Relaxed point defects in Ag4TeO5 (C2/c)

Each is one defect in a periodic cell, named by the atoms that it adds and removes. Nearby atoms may have rearranged, and its site needn't be the most stable one. Unless it was free, the lattice is the bulk crystal's, which may come from another functional.

One Te vacancy (Ag48O60Te11), relaxed in r2SCAN:
119
Lattice="-2.9664 0 10.9432 8.0225 -9.3632 -0.0126 10.1123 0 21.8612" pbc="T T T"
Ag 4.01 -4.6 0.279
O 2.466 -2.96 1.178
Ag 5.871 -5.516 2.589
O 0.225 -0.233 4.081
O 2.691 -3.988 4.297
Ag 5.945 -7.879 4.939
Te 4.219 -4.842 5.388
Ag 2.598 -1.539 5.476
O 5.459 -5.758 6.503
O 4.298 -3.287 6.516
O 1.283 -2.999 6.491
O 7.756 -8.116 6.664
O 7.875 -7.065 7.381
Ag 1.253 -0.42 7.739
Ag 4.491 -6.993 7.967
Ag 4.288 -0.777 8.084
Ag 5.807 -3.624 8.165
Ag 2.618 -3.783 8.351
O -0.489 -0.269 9.307
Ag 6.852 -7.638 9.544
O 10.547 -9.301 9.691
O 6.255 -5.614 9.773
O 3.967 -2.242 9.831
O 1.14 -2.363 9.897
Ag 4.149 -4.542 10.68
Te -0.538 -1.598 10.757
Te 7.494 -4.724 10.903
Te 2.621 -1.41 10.915
Ag 9.309 -7.755 11.2
Ag 5.922 -1.544 11.266
O -1.898 -0.642 11.661
O 0.932 -0.668 11.793
O 3.834 -6.706 11.945
O 7.715 -6.263 12.023
O 6.247 -3.954 12.135
O 2.634 -2.887 12.146
O 3.771 -0.418 12.066
Ag 5.996 -7.777 12.198
Ag 7.534 -2.514 13.472
Ag 10.838 -8.728 13.649
Ag 4.241 -2.626 13.688
Ag 9.152 -5.647 13.85
Ag 5.726 -5.33 13.754
Ag 0.995 -2.247 13.872
O 2.494 -4.039 15.128
Ag 6.429 -7.985 15.224
O 10.395 -7.348 15.183
O 4.894 -6.687 15.174
O 8.961 -3.304 15.239
O 4.744 -0.564 15.195
O 5.772 -3.09 15.333
O 7.563 -0.92 15.286
O 8.193 -9.093 15.379
O 7.811 -6.534 15.638
Ag 10.828 -4.744 15.954
Ag 2.626 -1.688 16.099
Te 5.929 -1.479 16.365
Te 9.109 -7.768 16.562
Ag 12.438 -7.715 16.629
Ag 4.644 -4.866 16.637
Ag 7.537 -4.64 16.734
O 10.305 -9.066 17.302
O 14.17 -9.271 17.432
O 7.49 -2.354 17.405
O 9.701 -6.227 17.528
O 4.682 -2.193 17.635
O 7.763 -8.142 17.889
Ag 14.046 -6.768 18.868
Ag 5.988 -3.697 18.949
Ag 9.461 -3.867 19.032
Ag 7.213 -6.533 19.17
Ag 11.013 -6.527 19.163
Ag 4.215 -0.689 19.173
Ag 7.57 -0.586 19.243
O 11.299 -8.767 20.65
O 8.96 -5.32 20.632
O 11.409 -2.676 20.595
O 14.108 -8.382 20.664
O 4.401 -3.175 20.73
O 7.569 -2.98 20.663
O 12.368 -6.233 20.826
O 6.195 -5.349 20.78
Ag 9.165 -7.663 21.255
Ag 9.236 -1.424 21.41
Te 15.696 -7.575 21.685
Ag 6.095 -1.495 21.68
Te 12.505 -7.868 21.818
Te 7.745 -4.49 21.847
Ag 11.063 -4.694 22.216
O 15.749 -9.206 22.694
O 14.069 -7.041 22.84
O 6.088 -3.872 22.849
O 8.983 -3.559 22.939
O 4.717 -0.087 22.898
O 7.827 -6.033 22.99
O 11.24 -7.183 23.075
Ag 17.048 -9.203 24.358
Ag 12.664 -5.681 24.382
Ag 9.387 -5.82 24.569
Ag 8.01 -2.563 24.612
Ag 11.049 -2.046 24.645
Ag 14.106 -8.713 24.721
Ag 10.796 -8.637 24.65
O 7.374 -0.954 26.022
O 14.168 -6.411 26.139
O 10.976 -6.122 26.124
O 9.952 -3.581 26.095
Te 11.155 -4.54 27.197
Ag 12.675 -7.827 27.288
Te 6.166 -1.733 27.261
Ag 9.51 -1.57 27.598
O 12.672 -5.439 28.252
O 9.897 -5.261 28.444
O 7.412 -2.627 28.402
O 6.266 -0.156 28.352
Ag 7.865 -0.557 29.835
Ag 9.451 -3.823 30.021
O 13.936 -8.332 31.364
O 12.496 -5.974 31.606

One O vacancy (Ag48O59Te12), relaxed in r2SCAN:
119
Lattice="-2.9664 0 10.9432 8.0225 -9.3632 -0.0126 10.1123 0 21.8612" pbc="T T T"
O 2.633 -3.182 1.041
O 1.206 -0.853 1.085
Ag 5.733 -5.439 2.684
Ag 7.241 -8.935 2.79
O 8.862 -9.226 4.274
O 5.433 -4.114 4.403
O 2.657 -3.971 4.448
Ag 5.569 -7.976 5.323
Te 8.945 -7.626 5.331
Ag 2.536 -1.566 5.511
Te 4.113 -4.878 5.561
O 7.678 -8.344 6.56
O 1.129 -3 6.581
O 5.262 -5.864 6.715
O 4.228 -3.335 6.693
Ag 1.162 -0.511 7.974
Ag 4.349 -0.833 8.101
Ag 4.312 -7.146 8.213
Ag 7.216 -7.019 8.24
Ag 5.785 -3.698 8.194
Ag 2.502 -3.754 8.41
O 7.36 -3.588 9.659
O -0.544 -0.079 9.718
O 10.589 -9.236 9.797
O 3.979 -2.223 9.796
O 1.197 -2.248 9.863
O 6.335 -6.137 10.017
Ag 4.162 -4.616 10.569
Te -0.473 -1.646 10.831
Ag 8.99 -7.782 10.884
Te 7.528 -4.932 10.986
Ag 6.122 -1.777 11.046
Te 2.71 -1.4 10.965
Ag 5.931 -7.95 11.369
O 1.01 -0.767 11.927
O 6.161 -4.021 12.047
O 3.744 -6.59 12.075
O 2.735 -2.952 12.094
O 3.868 -0.463 12.133
O 10.689 -5.898 12.316
Ag 8.678 -6.148 13.381
Ag 7.542 -2.379 13.429
Ag 7.634 -8.849 13.473
Ag 10.923 -8.54 13.556
Ag 4.277 -2.581 13.639
Ag 5.644 -5.36 13.667
Ag 1.058 -2.618 13.835
O 4.802 -6.744 15.074
O 9.018 -3.136 15.13
O 5.85 -2.843 15.125
O 10.437 -7.188 15.188
O 7.692 -7.097 15.256
O 4.842 -0.302 15.343
O 0.967 -0.162 15.325
O 7.689 -0.759 15.48
Ag 10.638 -4.823 15.895
Ag 7.57 -4.688 15.898
Ag 2.662 -1.678 16.06
Te 9.187 -7.951 16.411
Te 5.989 -1.401 16.387
Ag 12.529 -7.65 16.641
Ag 4.472 -4.562 16.696
O 6.188 -6.012 17.292
O 7.443 -2.47 17.343
O 7.481 -8.443 17.395
O 9.295 -6.369 17.487
O 10.332 -2.885 17.485
O 4.649 -2.226 17.482
O 10.36 -8.884 17.567
O 14.215 -9.36 17.68
Ag 14.095 -6.989 18.889
Ag 6.123 -3.806 18.945
Ag 10.859 -6.718 19.049
Ag 7.629 -6.482 19.159
Ag 9.468 -4.01 19.155
Ag 4.273 -0.872 19.185
Ag 7.445 -0.929 19.496
O 12.43 -6.526 20.568
O 7.716 -3.111 20.585
O 11.42 -2.564 20.597
O 11.354 -9.056 20.731
O 14.197 -8.66 20.934
O 6.435 -5.556 20.891
O 9.231 -5.343 21.012
Ag 9.151 -7.649 21.399
Ag 9.219 -1.422 21.632
Te 12.48 -7.978 21.817
Te 15.667 -7.653 21.926
Te 7.794 -4.475 21.948
Ag 6.262 -1.508 22.212
Ag 11.129 -4.723 22.288
O 13.971 -6.983 22.832
O 6.138 -3.703 22.76
O 11.157 -7.131 22.901
O 8.938 -3.398 23.029
O 4.609 -0.028 23.124
O 15.737 -9.103 23.19
Ag 12.674 -5.748 24.447
Ag 10.838 -8.551 24.63
Ag 9.397 -5.784 24.634
Ag 10.879 -2.306 24.598
Ag 7.945 -2.313 24.663
Ag 14.05 -8.66 24.904
O 10.97 -6.075 26.144
O 9.917 -3.535 26.127
O 14.047 -6.424 26.287
O 7.528 -0.887 26.382
Te 11.051 -4.526 27.275
Te 6.195 -1.777 27.437
Ag 12.68 -7.855 27.582
Ag 9.526 -1.481 27.739
O 12.526 -5.427 28.383
O 9.745 -5.3 28.431
O 6.235 -0.367 28.734
Ag 9.355 -3.927 30.104
Ag 7.921 -0.459 30.109
O 12.548 -6.221 31.591
O 14.027 -8.508 31.792
Ag 11.12 -4.688 32.62
